Relaxed structures from a DFT study of these cases:
- a 2-atom Pt cluster on bare GaN(10-10)
- a single Pt adatom on bare GaN(10-10)
- a 3-atom Pt cluster on bare GaN(10-10)
- a 4-atom Pt cluster on bare GaN(10-10)
- a 5-atom Pt cluster on bare GaN(10-10)
- a 6-atom Pt cluster on bare GaN(10-10)

They can include metastable forms and reference structures, such as a clean host or a free molecule. Learned potentials proposed many of the starting structures, and made any amorphous part.

A slab (Ga48N48Pt), relaxed in r2SCAN+rVV10 with the first 48 atoms held:
97
Lattice="10.8451 0 0 -4.9375 9.0948 0 0 0 27.6" pbc="T T F"
N 8.517 0.959 2
N 0.464 2.475 2
N 3.256 3.991 2
N 6.048 5.507 2
N -2.005 7.022 2
N 0.787 8.538 2
Ga 1.319 0.9 2.248
Ga 4.111 2.416 2.248
Ga 6.903 3.932 2.248
Ga -1.15 5.448 2.248
Ga 1.642 6.964 2.248
Ga 4.434 8.479 2.248
Ga 6.825 0.746 2.797
Ga -1.228 2.262 2.797
Ga 1.564 3.778 2.797
Ga 4.356 5.293 2.797
Ga -3.697 6.809 2.797
Ga -0.904 8.325 2.797
N 3.105 0.939 2.882
N 5.898 2.455 2.882
N -2.156 3.97 2.882
N 0.637 5.486 2.882
N 3.429 7.002 2.882
N -4.624 8.518 2.882
N 7.118 0.207 4.729
N -0.935 1.723 4.729
N 1.857 3.238 4.729
N 4.649 4.754 4.729
N -3.404 6.27 4.729
N -0.612 7.786 4.729
Ga -0.011 0.02 4.779
Ga 2.781 1.536 4.779
Ga 5.573 3.052 4.779
Ga -2.48 4.567 4.779
Ga 0.312 6.083 4.779
Ga 3.105 7.599 4.779
N 1.699 0.199 5.649
Ga 8.215 1.514 5.622
N 4.491 1.715 5.649
Ga 0.162 3.03 5.622
N 7.284 3.231 5.649
Ga 2.955 4.546 5.622
N -0.77 4.747 5.649
Ga 5.747 6.062 5.622
N 2.023 6.263 5.649
Ga -2.306 7.578 5.622
N 4.815 7.778 5.649
Ga 0.486 9.093 5.622
Ga 1.392 0.765 7.501
N 8.523 0.961 7.476
Ga 4.188 2.275 7.506
N 0.464 2.474 7.469
Ga 6.983 3.787 7.512
N 3.252 3.987 7.476
Ga -1.071 5.302 7.508
N 6.051 5.505 7.488
Ga 1.72 6.817 7.512
N -2.003 7.02 7.481
Ga 4.51 8.338 7.506
N 0.787 8.535 7.488
Ga 6.816 0.777 8.349
Ga 4.335 5.318 8.349
N 3.089 0.947 8.407
Ga -1.238 2.313 8.362
N 5.882 2.477 8.403
Ga 1.527 3.814 8.361
N -2.175 4.01 8.406
N 0.614 5.524 8.405
Ga -3.701 6.828 8.357
N 3.418 7.027 8.404
Ga -0.918 8.34 8.357
N -4.622 8.535 8.407
N 7.133 0.172 10.249
N 9.903 1.7 10.193
N 1.879 3.232 10.193
N 4.67 4.723 10.25
Ga 2.843 1.579 10.281
Ga 5.607 3.02 10.337
N -3.366 6.252 10.28
Ga 3.114 7.553 10.337
N -0.615 7.744 10.279
Ga 5.827 9.086 10.28
Ga -2.402 4.506 10.36
Ga 0.323 5.986 10.36
Ga 5.356 0.128 10.881
Ga 8.148 1.655 10.875
Ga 2.874 4.679 10.875
Ga 5.676 6.189 10.881
Ga -2.369 7.696 10.953
N 1.669 0.254 11.137
N 4.506 1.706 11.13
N 7.291 3.231 11.136
N 2.019 6.256 11.137
N 4.816 7.761 11.131
Ga 0.172 3.013 11.172
N -0.719 4.656 11.158
Pt 1.103 1.299 12.702

A slab (Ga48N48Pt), relaxed in PBEsol with the first 48 atoms held:
97
Lattice="10.8451 0 0 -4.9375 9.0948 0 0 0 27.6" pbc="T T F"
N 8.517 0.959 2
N 0.464 2.475 2
N 3.256 3.991 2
N 6.048 5.507 2
N -2.005 7.022 2
N 0.787 8.538 2
Ga 1.319 0.9 2.248
Ga 4.111 2.416 2.248
Ga 6.903 3.932 2.248
Ga -1.15 5.448 2.248
Ga 1.642 6.964 2.248
Ga 4.434 8.479 2.248
Ga 6.825 0.746 2.797
Ga -1.228 2.262 2.797
Ga 1.564 3.778 2.797
Ga 4.356 5.293 2.797
Ga -3.697 6.809 2.797
Ga -0.904 8.325 2.797
N 3.105 0.939 2.882
N 5.898 2.455 2.882
N -2.156 3.97 2.882
N 0.637 5.486 2.882
N 3.429 7.002 2.882
N -4.624 8.518 2.882
N 7.118 0.207 4.729
N -0.935 1.723 4.729
N 1.857 3.238 4.729
N 4.649 4.754 4.729
N -3.404 6.27 4.729
N -0.612 7.786 4.729
Ga -0.011 0.02 4.779
Ga 2.781 1.536 4.779
Ga 5.573 3.052 4.779
Ga -2.48 4.567 4.779
Ga 0.312 6.083 4.779
Ga 3.105 7.599 4.779
N 1.699 0.199 5.649
Ga 8.215 1.514 5.622
N 4.491 1.715 5.649
Ga 0.162 3.03 5.622
N 7.284 3.231 5.649
Ga 2.955 4.546 5.622
N -0.77 4.747 5.649
Ga 5.747 6.062 5.622
N 2.023 6.263 5.649
Ga -2.306 7.578 5.622
N 4.815 7.778 5.649
Ga 0.486 9.093 5.622
Ga 1.392 0.765 7.505
N 8.522 0.96 7.479
Ga 4.188 2.275 7.51
N 0.463 2.475 7.473
Ga 6.984 3.787 7.516
N 3.252 3.987 7.479
Ga -1.072 5.304 7.511
N 6.051 5.506 7.491
Ga 1.72 6.817 7.516
N -2.005 7.022 7.485
Ga 4.511 8.337 7.51
N 0.786 8.536 7.491
Ga 6.816 0.775 8.358
N 3.088 0.948 8.417
Ga -1.239 2.312 8.369
N 5.883 2.477 8.41
Ga 1.528 3.814 8.369
N -2.173 4.011 8.414
Ga 4.337 5.317 8.358
N 0.612 5.523 8.414
Ga -3.702 6.828 8.366
N 3.418 7.026 8.41
Ga -0.918 8.34 8.367
N -4.623 8.538 8.417
N 9.905 1.703 10.203
N 1.877 3.232 10.203
N 7.134 0.17 10.261
Ga 2.846 1.58 10.294
Ga 5.608 3.017 10.345
N 4.671 4.72 10.26
N -3.365 6.25 10.29
Ga 3.114 7.551 10.346
N -0.617 7.742 10.291
Ga 5.825 9.085 10.294
Ga -2.405 4.504 10.369
Ga 0.325 5.986 10.369
Ga 5.353 0.131 10.887
Ga 8.146 1.659 10.881
Ga 2.871 4.683 10.88
Ga 5.674 6.193 10.887
Ga -2.371 7.696 10.969
N 1.667 0.259 11.156
N 4.507 1.709 11.155
Ga 0.171 3.016 11.182
N 7.288 3.233 11.16
N -0.722 4.658 11.17
N 2.018 6.26 11.16
N 4.811 7.763 11.155
Pt 1.104 1.298 12.707

A slab (Ga48N48Pt), relaxed in rev-vdW-DF2 with the first 48 atoms held:
97
Lattice="10.8451 0 0 -4.9375 9.0948 0 0 0 27.6" pbc="T T F"
N 8.517 0.959 2
N 0.464 2.475 2
N 3.256 3.991 2
N 6.048 5.507 2
N -2.005 7.022 2
N 0.787 8.538 2
Ga 1.319 0.9 2.248
Ga 4.111 2.416 2.248
Ga 6.903 3.932 2.248
Ga -1.15 5.448 2.248
Ga 1.642 6.964 2.248
Ga 4.434 8.479 2.248
Ga 6.825 0.746 2.797
Ga -1.228 2.262 2.797
Ga 1.564 3.778 2.797
Ga 4.356 5.293 2.797
Ga -3.697 6.809 2.797
Ga -0.904 8.325 2.797
N 3.105 0.939 2.882
N 5.898 2.455 2.882
N -2.156 3.97 2.882
N 0.637 5.486 2.882
N 3.429 7.002 2.882
N -4.624 8.518 2.882
N 7.118 0.207 4.729
N -0.935 1.723 4.729
N 1.857 3.238 4.729
N 4.649 4.754 4.729
N -3.404 6.27 4.729
N -0.612 7.786 4.729
Ga -0.011 0.02 4.779
Ga 2.781 1.536 4.779
Ga 5.573 3.052 4.779
Ga -2.48 4.567 4.779
Ga 0.312 6.083 4.779
Ga 3.105 7.599 4.779
N 1.699 0.199 5.649
Ga 8.215 1.514 5.622
N 4.491 1.715 5.649
Ga 0.162 3.03 5.622
N 7.284 3.231 5.649
Ga 2.955 4.546 5.622
N -0.77 4.747 5.649
Ga 5.747 6.062 5.622
N 2.023 6.263 5.649
Ga -2.306 7.578 5.622
N 4.815 7.778 5.649
Ga 0.486 9.093 5.622
Ga 1.394 0.762 7.523
N 8.522 0.962 7.494
Ga 4.19 2.272 7.528
N 0.463 2.477 7.488
Ga 6.985 3.784 7.535
N 3.25 3.988 7.494
Ga -1.07 5.3 7.53
N 6.05 5.507 7.505
Ga 1.722 6.814 7.535
N -2.004 7.021 7.499
Ga 4.511 8.335 7.528
N 0.786 8.537 7.505
Ga 6.818 0.772 8.392
Ga -1.236 2.308 8.405
N 5.882 2.478 8.449
Ga 1.53 3.81 8.405
Ga 4.338 5.313 8.392
Ga -3.699 6.824 8.4
N 3.418 7.027 8.449
Ga -0.916 8.335 8.4
N 3.089 0.948 8.451
N -2.175 4.011 8.452
N 0.613 5.524 8.452
N -4.623 8.537 8.452
N 7.135 0.171 10.305
Ga 2.845 1.573 10.341
N 9.91 1.703 10.253
N 1.873 3.228 10.253
N 4.67 4.72 10.306
N -3.367 6.25 10.336
N -0.615 7.744 10.336
Ga 5.831 9.081 10.341
Ga 5.609 3.014 10.4
Ga -2.404 4.502 10.423
Ga 0.326 5.984 10.423
Ga 3.116 7.548 10.4
Ga 5.359 0.123 10.975
Ga 8.154 1.65 10.968
Ga 2.875 4.671 10.968
Ga 5.677 6.184 10.975
Ga -2.362 7.681 11.062
N 1.668 0.258 11.236
N 4.501 1.71 11.227
N 7.287 3.234 11.235
N 2.017 6.261 11.235
N 4.813 7.768 11.228
Ga 0.172 3.014 11.266
N -0.727 4.668 11.253
Pt 1.104 1.296 12.812

A slab (Ga48N48Pt2, net moment 2 μB), relaxed in r2SCAN+rVV10 with the first 48 atoms held:
98
Lattice="10.8451 0 0 -4.9375 9.0948 0 0 0 27.6" pbc="T T F"
N 8.517 0.959 2
N 0.464 2.475 2
N 3.256 3.991 2
N 6.048 5.507 2
N -2.005 7.022 2
N 0.787 8.538 2
Ga 1.319 0.9 2.248
Ga 4.111 2.416 2.248
Ga 6.903 3.932 2.248
Ga -1.15 5.448 2.248
Ga 1.642 6.964 2.248
Ga 4.434 8.479 2.248
Ga 6.825 0.746 2.797
Ga -1.228 2.262 2.797
Ga 1.564 3.778 2.797
Ga 4.356 5.293 2.797
Ga -3.697 6.809 2.797
Ga -0.904 8.325 2.797
N 3.105 0.939 2.882
N 5.898 2.455 2.882
N -2.156 3.97 2.882
N 0.637 5.486 2.882
N 3.429 7.002 2.882
N -4.624 8.518 2.882
N 7.118 0.207 4.729
N -0.935 1.723 4.729
N 1.857 3.238 4.729
N 4.649 4.754 4.729
N -3.404 6.27 4.729
N -0.612 7.786 4.729
Ga -0.011 0.02 4.779
Ga 2.781 1.536 4.779
Ga 5.573 3.052 4.779
Ga -2.48 4.567 4.779
Ga 0.312 6.083 4.779
Ga 3.105 7.599 4.779
N 1.699 0.199 5.649
Ga 8.215 1.514 5.622
N 4.491 1.715 5.649
Ga 0.162 3.03 5.622
N 7.284 3.231 5.649
Ga 2.955 4.546 5.622
N -0.77 4.747 5.649
Ga 5.747 6.062 5.622
N 2.023 6.263 5.649
Ga -2.306 7.578 5.622
N 4.815 7.778 5.649
Ga 0.486 9.093 5.622
Ga 1.395 0.756 7.511
N 8.522 0.958 7.484
Ga 4.18 2.283 7.493
N 0.473 2.48 7.489
Ga 6.977 3.802 7.493
N 3.256 3.993 7.466
Ga -1.071 5.306 7.511
N 6.047 5.508 7.466
Ga 1.719 6.816 7.511
N -2.014 7.018 7.489
Ga 4.517 8.335 7.511
N 0.785 8.533 7.484
Ga 6.825 0.747 8.352
N 3.109 0.96 8.407
Ga -1.232 2.28 8.356
N 5.899 2.452 8.383
Ga 1.566 3.826 8.379
N 8.67 3.979 8.407
Ga 4.324 5.354 8.356
N 0.616 5.517 8.41
Ga 7.106 6.834 8.38
N 3.4 7.054 8.398
Ga -0.918 8.338 8.356
N -4.639 8.552 8.411
N 4.65 4.753 10.133
Ga 5.558 3.081 10.199
N 1.867 3.216 10.24
N -3.39 6.249 10.24
N 7.133 0.179 10.288
Ga 2.729 1.499 10.285
N 9.913 1.683 10.275
Ga -2.42 4.591 10.285
N -0.58 7.761 10.275
Ga 0.387 6.028 10.362
Ga 3.163 7.492 10.366
Ga 5.903 9.022 10.362
Ga 5.361 0.111 10.928
Ga 8.156 1.628 10.928
Ga 0.102 3.165 10.886
Ga -2.386 7.702 10.887
N 1.703 0.19 11.143
N 4.471 1.744 11.144
N 7.27 3.264 11.144
N -0.764 4.739 11.143
Ga 2.983 4.579 11.154
Ga 5.704 6.056 11.155
N 2.064 6.199 11.15
N 4.846 7.709 11.15
Pt 4.152 3.038 12.747
Pt 6.361 4.24 12.749

A slab (Ga48N48Pt2, net moment 2 μB), relaxed in r2SCAN+rVV10 with the first 48 atoms held:
98
Lattice="10.8451 0 0 -4.9375 9.0948 0 0 0 27.6" pbc="T T F"
N 8.517 0.959 2
N 0.464 2.475 2
N 3.256 3.991 2
N 6.048 5.507 2
N -2.005 7.022 2
N 0.787 8.538 2
Ga 1.319 0.9 2.248
Ga 4.111 2.416 2.248
Ga 6.903 3.932 2.248
Ga -1.15 5.448 2.248
Ga 1.642 6.964 2.248
Ga 4.434 8.479 2.248
Ga 6.825 0.746 2.797
Ga -1.228 2.262 2.797
Ga 1.564 3.778 2.797
Ga 4.356 5.293 2.797
Ga -3.697 6.809 2.797
Ga -0.904 8.325 2.797
N 3.105 0.939 2.882
N 5.898 2.455 2.882
N -2.156 3.97 2.882
N 0.637 5.486 2.882
N 3.429 7.002 2.882
N -4.624 8.518 2.882
N 7.118 0.207 4.729
N -0.935 1.723 4.729
N 1.857 3.238 4.729
N 4.649 4.754 4.729
N -3.404 6.27 4.729
N -0.612 7.786 4.729
Ga -0.011 0.02 4.779
Ga 2.781 1.536 4.779
Ga 5.573 3.052 4.779
Ga -2.48 4.567 4.779
Ga 0.312 6.083 4.779
Ga 3.105 7.599 4.779
N 1.699 0.199 5.649
Ga 8.215 1.514 5.622
N 4.491 1.715 5.649
Ga 0.162 3.03 5.622
N 7.284 3.231 5.649
Ga 2.955 4.546 5.622
N -0.77 4.747 5.649
Ga 5.747 6.062 5.622
N 2.023 6.263 5.649
Ga -2.306 7.578 5.622
N 4.815 7.778 5.649
Ga 0.486 9.093 5.622
Ga 1.396 0.754 7.508
N 8.513 0.958 7.482
Ga 4.188 2.275 7.503
N 0.463 2.47 7.484
Ga 6.984 3.788 7.508
N 3.257 3.989 7.482
Ga -1.075 5.306 7.508
N 6.053 5.505 7.484
Ga 1.72 6.821 7.508
N -2.002 7.026 7.483
Ga 4.513 8.339 7.508
N 0.788 8.536 7.478
Ga 1.543 3.811 8.347
Ga 4.34 5.33 8.347
Ga 6.803 0.767 8.364
N 3.097 0.967 8.404
Ga 9.595 2.29 8.358
N 5.878 2.477 8.404
N -2.171 3.997 8.404
N 0.621 5.511 8.395
Ga -3.708 6.843 8.358
N 3.417 7.029 8.395
Ga -0.91 8.355 8.365
N -4.638 8.544 8.404
N 7.135 0.179 10.236
N 1.867 3.213 10.247
N 4.664 4.731 10.247
N -0.597 7.757 10.237
Ga 2.768 1.495 10.301
N 9.917 1.693 10.259
Ga 5.616 3.04 10.301
Ga -2.46 4.536 10.338
Ga 0.323 6.044 10.325
N -3.383 6.248 10.259
Ga 3.132 7.569 10.326
Ga 5.912 9.081 10.339
Ga 8.13 1.645 10.907
Ga 0.081 3.168 10.889
Ga 2.875 4.693 10.878
Ga 5.676 6.205 10.889
Ga -2.369 7.721 10.907
Ga 5.419 0.009 11.038
N 1.699 0.2 11.13
N 4.48 1.737 11.105
N 7.284 3.232 11.13
N -0.768 4.744 11.13
N 2.02 6.268 11.108
N 4.817 7.776 11.13
Pt 4.796 1.159 13.034
Pt 5.382 0.096 15.019

A slab (Ga48N48Pt2, net moment 2 μB), relaxed in PBEsol with the first 48 atoms held:
98
Lattice="10.8451 0 0 -4.9375 9.0948 0 0 0 27.6" pbc="T T F"
N 8.517 0.959 2
N 0.464 2.475 2
N 3.256 3.991 2
N 6.048 5.507 2
N -2.005 7.022 2
N 0.787 8.538 2
Ga 1.319 0.9 2.248
Ga 4.111 2.416 2.248
Ga 6.903 3.932 2.248
Ga -1.15 5.448 2.248
Ga 1.642 6.964 2.248
Ga 4.434 8.479 2.248
Ga 6.825 0.746 2.797
Ga -1.228 2.262 2.797
Ga 1.564 3.778 2.797
Ga 4.356 5.293 2.797
Ga -3.697 6.809 2.797
Ga -0.904 8.325 2.797
N 3.105 0.939 2.882
N 5.898 2.455 2.882
N -2.156 3.97 2.882
N 0.637 5.486 2.882
N 3.429 7.002 2.882
N -4.624 8.518 2.882
N 7.118 0.207 4.729
N -0.935 1.723 4.729
N 1.857 3.238 4.729
N 4.649 4.754 4.729
N -3.404 6.27 4.729
N -0.612 7.786 4.729
Ga -0.011 0.02 4.779
Ga 2.781 1.536 4.779
Ga 5.573 3.052 4.779
Ga -2.48 4.567 4.779
Ga 0.312 6.083 4.779
Ga 3.105 7.599 4.779
N 1.699 0.199 5.649
Ga 8.215 1.514 5.622
N 4.491 1.715 5.649
Ga 0.162 3.03 5.622
N 7.284 3.231 5.649
Ga 2.955 4.546 5.622
N -0.77 4.747 5.649
Ga 5.747 6.062 5.622
N 2.023 6.263 5.649
Ga -2.306 7.578 5.622
N 4.815 7.778 5.649
Ga 0.486 9.093 5.622
Ga 1.395 0.757 7.514
N 8.522 0.959 7.487
Ga 4.18 2.283 7.497
N 0.473 2.481 7.493
Ga 6.977 3.802 7.496
N 3.256 3.993 7.469
Ga -1.071 5.306 7.515
N 6.046 5.508 7.469
Ga 1.718 6.816 7.513
N -2.015 7.018 7.493
Ga 4.517 8.335 7.513
N 0.785 8.534 7.487
Ga 6.825 0.746 8.362
N 3.11 0.961 8.417
Ga -1.232 2.279 8.365
N 5.899 2.452 8.392
Ga 1.567 3.827 8.387
N 8.668 3.979 8.417
Ga 4.322 5.356 8.361
N 0.616 5.518 8.419
Ga 7.106 6.834 8.388
N 3.399 7.057 8.405
Ga -0.918 8.338 8.365
N -4.64 8.553 8.419
N 4.649 4.754 10.139
Ga 5.557 3.082 10.21
N 1.869 3.216 10.25
N -3.392 6.248 10.25
N 7.135 0.175 10.299
Ga 2.727 1.497 10.297
N 9.916 1.68 10.284
Ga -2.418 4.592 10.297
N -0.579 7.757 10.284
Ga 0.389 6.026 10.371
Ga 3.164 7.489 10.375
Ga 5.903 9.019 10.371
Ga 5.361 0.109 10.942
Ga 8.157 1.627 10.941
Ga 0.1 3.168 10.891
Ga -2.388 7.705 10.892
N 1.699 0.193 11.164
N 4.468 1.746 11.169
N 7.27 3.267 11.169
Ga 2.984 4.578 11.169
N -0.764 4.743 11.164
Ga 5.703 6.055 11.17
N 2.064 6.201 11.171
N 4.844 7.71 11.171
Pt 4.161 3.03 12.744
Pt 6.362 4.226 12.745

A slab (Ga48N48Pt2, net moment 2 μB), relaxed in rev-vdW-DF2 with the first 48 atoms held:
98
Lattice="10.8451 0 0 -4.9375 9.0948 0 0 0 27.6" pbc="T T F"
N 8.517 0.959 2
N 0.464 2.475 2
N 3.256 3.991 2
N 6.048 5.507 2
N -2.005 7.022 2
N 0.787 8.538 2
Ga 1.319 0.9 2.248
Ga 4.111 2.416 2.248
Ga 6.903 3.932 2.248
Ga -1.15 5.448 2.248
Ga 1.642 6.964 2.248
Ga 4.434 8.479 2.248
Ga 6.825 0.746 2.797
Ga -1.228 2.262 2.797
Ga 1.564 3.778 2.797
Ga 4.356 5.293 2.797
Ga -3.697 6.809 2.797
Ga -0.904 8.325 2.797
N 3.105 0.939 2.882
N 5.898 2.455 2.882
N -2.156 3.97 2.882
N 0.637 5.486 2.882
N 3.429 7.002 2.882
N -4.624 8.518 2.882
N 7.118 0.207 4.729
N -0.935 1.723 4.729
N 1.857 3.238 4.729
N 4.649 4.754 4.729
N -3.404 6.27 4.729
N -0.612 7.786 4.729
Ga -0.011 0.02 4.779
Ga 2.781 1.536 4.779
Ga 5.573 3.052 4.779
Ga -2.48 4.567 4.779
Ga 0.312 6.083 4.779
Ga 3.105 7.599 4.779
N 1.699 0.199 5.649
Ga 8.215 1.514 5.622
N 4.491 1.715 5.649
Ga 0.162 3.03 5.622
N 7.284 3.231 5.649
Ga 2.955 4.546 5.622
N -0.77 4.747 5.649
Ga 5.747 6.062 5.622
N 2.023 6.263 5.649
Ga -2.306 7.578 5.622
N 4.815 7.778 5.649
Ga 0.486 9.093 5.622
Ga 1.396 0.753 7.533
N 8.521 0.959 7.502
Ga 4.181 2.28 7.515
N 0.472 2.481 7.506
Ga 6.979 3.799 7.515
N 3.255 3.995 7.485
Ga -1.069 5.303 7.533
N 6.045 5.51 7.485
Ga 1.721 6.812 7.533
N -2.014 7.019 7.506
Ga 4.518 8.331 7.533
N 0.785 8.534 7.502
Ga 6.827 0.742 8.396
Ga -1.23 2.275 8.399
N 5.899 2.453 8.428
Ga 1.568 3.821 8.421
Ga 4.327 5.347 8.402
Ga 7.11 6.829 8.422
N 3.401 7.053 8.445
Ga -0.915 8.334 8.399
N 3.109 0.961 8.453
N 8.669 3.979 8.453
N 0.617 5.518 8.457
N -4.64 8.552 8.457
N 4.648 4.757 10.198
N 7.133 0.178 10.345
Ga 2.731 1.496 10.347
N 9.914 1.683 10.331
Ga 5.558 3.08 10.258
N 1.872 3.221 10.298
Ga -2.419 4.588 10.347
N 7.448 6.248 10.298
N -0.581 7.761 10.331
Ga 0.387 6.024 10.425
Ga 3.164 7.49 10.429
Ga 5.905 9.02 10.425
Ga 5.367 0.099 11.031
Ga 8.162 1.617 11.031
Ga 0.106 3.161 10.979
Ga -2.385 7.696 10.979
N 1.701 0.198 11.239
N 4.472 1.749 11.235
N 7.266 3.265 11.235
N -0.769 4.744 11.239
N 2.059 6.207 11.246
N 4.841 7.718 11.246
Ga 2.984 4.577 11.254
Ga 5.705 6.054 11.255
Pt 4.147 3.023 12.85
Pt 6.376 4.235 12.852

A slab (Ga48N48Pt2, net moment 2 μB), relaxed in PBEsol with the first 48 atoms held:
98
Lattice="10.8451 0 0 -4.9375 9.0948 0 0 0 27.6" pbc="T T F"
N 8.517 0.959 2
N 0.464 2.475 2
N 3.256 3.991 2
N 6.048 5.507 2
N -2.005 7.022 2
N 0.787 8.538 2
Ga 1.319 0.9 2.248
Ga 4.111 2.416 2.248
Ga 6.903 3.932 2.248
Ga -1.15 5.448 2.248
Ga 1.642 6.964 2.248
Ga 4.434 8.479 2.248
Ga 6.825 0.746 2.797
Ga -1.228 2.262 2.797
Ga 1.564 3.778 2.797
Ga 4.356 5.293 2.797
Ga -3.697 6.809 2.797
Ga -0.904 8.325 2.797
N 3.105 0.939 2.882
N 5.898 2.455 2.882
N -2.156 3.97 2.882
N 0.637 5.486 2.882
N 3.429 7.002 2.882
N -4.624 8.518 2.882
N 7.118 0.207 4.729
N -0.935 1.723 4.729
N 1.857 3.238 4.729
N 4.649 4.754 4.729
N -3.404 6.27 4.729
N -0.612 7.786 4.729
Ga -0.011 0.02 4.779
Ga 2.781 1.536 4.779
Ga 5.573 3.052 4.779
Ga -2.48 4.567 4.779
Ga 0.312 6.083 4.779
Ga 3.105 7.599 4.779
N 1.699 0.199 5.649
Ga 8.215 1.514 5.622
N 4.491 1.715 5.649
Ga 0.162 3.03 5.622
N 7.284 3.231 5.649
Ga 2.955 4.546 5.622
N -0.77 4.747 5.649
Ga 5.747 6.062 5.622
N 2.023 6.263 5.649
Ga -2.306 7.578 5.622
N 4.815 7.778 5.649
Ga 0.486 9.093 5.622
Ga 1.397 0.754 7.512
N 8.511 0.959 7.486
Ga 4.187 2.275 7.505
N 0.463 2.47 7.487
Ga 6.983 3.787 7.512
N 3.256 3.99 7.484
Ga -1.076 5.306 7.51
N 6.053 5.505 7.487
Ga 1.719 6.821 7.51
N -2.002 7.027 7.486
Ga 4.513 8.34 7.51
N 0.788 8.537 7.481
Ga 6.802 0.766 8.376
N 3.099 0.968 8.415
Ga 9.596 2.29 8.366
N 5.876 2.476 8.414
Ga 1.543 3.812 8.355
N -2.171 3.997 8.411
Ga 4.34 5.33 8.355
N 0.62 5.512 8.402
Ga -3.709 6.843 8.366
N 3.416 7.03 8.402
Ga -0.909 8.355 8.376
N -4.638 8.545 8.411
N 7.132 0.179 10.25
Ga 2.766 1.493 10.312
N 9.918 1.692 10.269
Ga 5.618 3.041 10.311
N 1.869 3.212 10.257
Ga -2.458 4.536 10.346
N 4.664 4.73 10.257
Ga 0.324 6.044 10.332
N -3.383 6.247 10.269
Ga 3.131 7.568 10.332
N -0.596 7.758 10.25
Ga 5.911 9.079 10.346
Ga 8.127 1.65 10.912
Ga 0.078 3.173 10.894
Ga 2.872 4.698 10.884
Ga 5.673 6.21 10.894
Ga -2.372 7.726 10.912
Ga 5.421 0.002 11.073
N 1.694 0.204 11.149
N 4.475 1.746 11.139
N 7.283 3.238 11.149
N -0.77 4.75 11.15
N 2.017 6.274 11.13
N 4.813 7.78 11.15
Pt 4.778 1.19 13.046
Pt 5.242 0.341 15.158

A slab (Ga48N48Pt2, net moment 2 μB), relaxed in rev-vdW-DF2 with the first 48 atoms held:
98
Lattice="10.8451 0 0 -4.9375 9.0948 0 0 0 27.6" pbc="T T F"
N 8.517 0.959 2
N 0.464 2.475 2
N 3.256 3.991 2
N 6.048 5.507 2
N -2.005 7.022 2
N 0.787 8.538 2
Ga 1.319 0.9 2.248
Ga 4.111 2.416 2.248
Ga 6.903 3.932 2.248
Ga -1.15 5.448 2.248
Ga 1.642 6.964 2.248
Ga 4.434 8.479 2.248
Ga 6.825 0.746 2.797
Ga -1.228 2.262 2.797
Ga 1.564 3.778 2.797
Ga 4.356 5.293 2.797
Ga -3.697 6.809 2.797
Ga -0.904 8.325 2.797
N 3.105 0.939 2.882
N 5.898 2.455 2.882
N -2.156 3.97 2.882
N 0.637 5.486 2.882
N 3.429 7.002 2.882
N -4.624 8.518 2.882
N 7.118 0.207 4.729
N -0.935 1.723 4.729
N 1.857 3.238 4.729
N 4.649 4.754 4.729
N -3.404 6.27 4.729
N -0.612 7.786 4.729
Ga -0.011 0.02 4.779
Ga 2.781 1.536 4.779
Ga 5.573 3.052 4.779
Ga -2.48 4.567 4.779
Ga 0.312 6.083 4.779
Ga 3.105 7.599 4.779
N 1.699 0.199 5.649
Ga 8.215 1.514 5.622
N 4.491 1.715 5.649
Ga 0.162 3.03 5.622
N 7.284 3.231 5.649
Ga 2.955 4.546 5.622
N -0.77 4.747 5.649
Ga 5.747 6.062 5.622
N 2.023 6.263 5.649
Ga -2.306 7.578 5.622
N 4.815 7.778 5.649
Ga 0.486 9.093 5.622
Ga 1.399 0.751 7.531
N 8.513 0.96 7.5
Ga 4.189 2.272 7.525
N 0.463 2.471 7.501
Ga 6.984 3.784 7.531
N 3.256 3.991 7.499
Ga -1.074 5.303 7.529
N 6.052 5.505 7.501
Ga 1.721 6.818 7.529
N -2.003 7.027 7.5
Ga 4.515 8.337 7.53
N 0.787 8.538 7.496
Ga 6.807 0.763 8.407
Ga 9.599 2.286 8.401
Ga 1.545 3.807 8.39
N 8.674 3.997 8.45
Ga 4.342 5.325 8.39
N 0.62 5.512 8.44
Ga -3.707 6.838 8.4
N 3.416 7.03 8.441
Ga -0.909 8.35 8.407
N -4.638 8.546 8.45
N 3.098 0.968 8.452
N 5.877 2.476 8.452
N 7.134 0.179 10.294
N 9.918 1.692 10.315
N 1.869 3.212 10.303
N 4.665 4.729 10.303
N -3.382 6.247 10.315
N -0.597 7.757 10.294
Ga 2.772 1.489 10.365
Ga 5.617 3.034 10.364
Ga -2.457 4.531 10.401
Ga 0.325 6.039 10.387
Ga 3.135 7.565 10.387
Ga 5.915 9.076 10.402
Ga 8.132 1.64 11.001
Ga 0.084 3.162 10.985
Ga 2.878 4.688 10.974
Ga 5.678 6.199 10.985
Ga -2.366 7.716 11.001
Ga 0.487 9.091 11.134
N 1.696 0.206 11.226
N 4.477 1.742 11.211
N 7.28 3.237 11.226
N -0.771 4.75 11.227
N 2.016 6.274 11.204
N 4.813 7.781 11.227
Pt 4.796 1.157 13.139
Pt 5.346 0.158 15.192
